Relaxed point defects in ZnPGaS (P3m1)

Each is one defect in a periodic cell, named by the atoms that it adds and removes. Nearby atoms may have rearranged, and its site needn't be the most stable one. Unless it was free, the lattice is the bulk crystal's, which may come from another functional.

One Ga vacancy (Ga20P21S21Zn21, net moment 2 μB), relaxed in r2SCAN:
83
Lattice="7.672 6.6441 0 -9.5899 3.3221 0 -1.918 -3.3221 18.8157" pbc="T T T"
P -0.004 -0.002 2.324
P -5.755 3.318 2.327
P -1.922 3.324 2.326
P 1.915 3.322 2.325
P -3.842 6.642 2.327
P -0.003 6.641 2.322
P 3.831 6.643 2.324
Ga -7.675 2.211 3.132
Ga -3.834 2.211 3.137
Ga -0.004 2.214 3.132
Ga -5.762 5.531 3.135
Ga -1.923 5.54 3.136
Ga 1.914 5.536 3.139
Ga 5.748 5.536 3.135
P -7.677 2.21 5.504
P -3.834 2.212 5.519
P -0.008 2.214 5.504
P -5.762 5.531 5.52
P -1.924 5.541 5.518
P 1.914 5.536 5.518
P 5.751 5.534 5.506
Ga -5.757 1.111 6.307
Ga -1.911 1.097 6.333
Ga 1.896 1.096 6.316
Ga -3.839 4.427 6.309
Ga -0.007 4.428 6.306
Ga 3.835 4.427 6.307
Ga -1.922 7.762 6.335
P -1.81 1.038 8.677
P -5.732 1.109 8.686
P 1.83 1.064 8.668
P -3.834 4.43 8.687
P 3.828 4.408 8.686
P -0.019 4.451 8.686
P -1.914 7.89 8.678
Ga -3.771 0.006 9.413
Ga -5.804 3.341 9.417
Ga -1.91 3.254 9.412
Ga 1.886 3.279 9.422
Ga -3.779 6.688 9.407
Ga -0.041 6.702 9.413
S 0.007 0.008 11.644
S -3.819 -0.006 11.758
S -5.767 3.321 11.759
S -1.907 3.312 11.758
S 1.904 3.318 11.761
S -3.828 6.662 11.755
S -0.001 6.664 11.758
Zn -1.803 -1.042 12.546
Zn -3.839 2.215 12.544
Zn 3.842 2.224 12.541
Zn -1.915 5.534 12.542
Zn 1.919 5.543 12.54
Zn -0.001 2.092 12.555
Zn -7.78 2.282 12.553
S -5.754 -1.106 14.846
S -3.833 2.214 14.849
S 3.833 2.214 14.847
S -1.92 5.542 14.849
S -1.922 -1.109 14.858
S -7.667 2.213 14.863
S -0.001 2.223 14.864
Zn -9.59 1.117 15.657
Zn -5.753 1.109 15.652
Zn -1.91 1.103 15.655
Zn 1.91 1.105 15.656
Zn -3.837 4.43 15.65
Zn -0.002 4.433 15.652
Zn 3.837 4.43 15.651
S -3.84 -2.215 17.96
S -9.591 1.105 17.965
S -5.753 1.106 17.96
S -1.92 1.106 17.963
S 1.918 1.108 17.963
S -3.839 4.428 17.958
S -0.003 4.432 17.96
Zn -7.671 0 18.786
Zn -3.837 -0.001 18.786
Zn 0 0 18.787
Zn -5.757 3.32 18.785
Zn -1.92 3.321 18.785
Zn 1.914 3.324 18.787
Zn 5.75 3.321 18.786
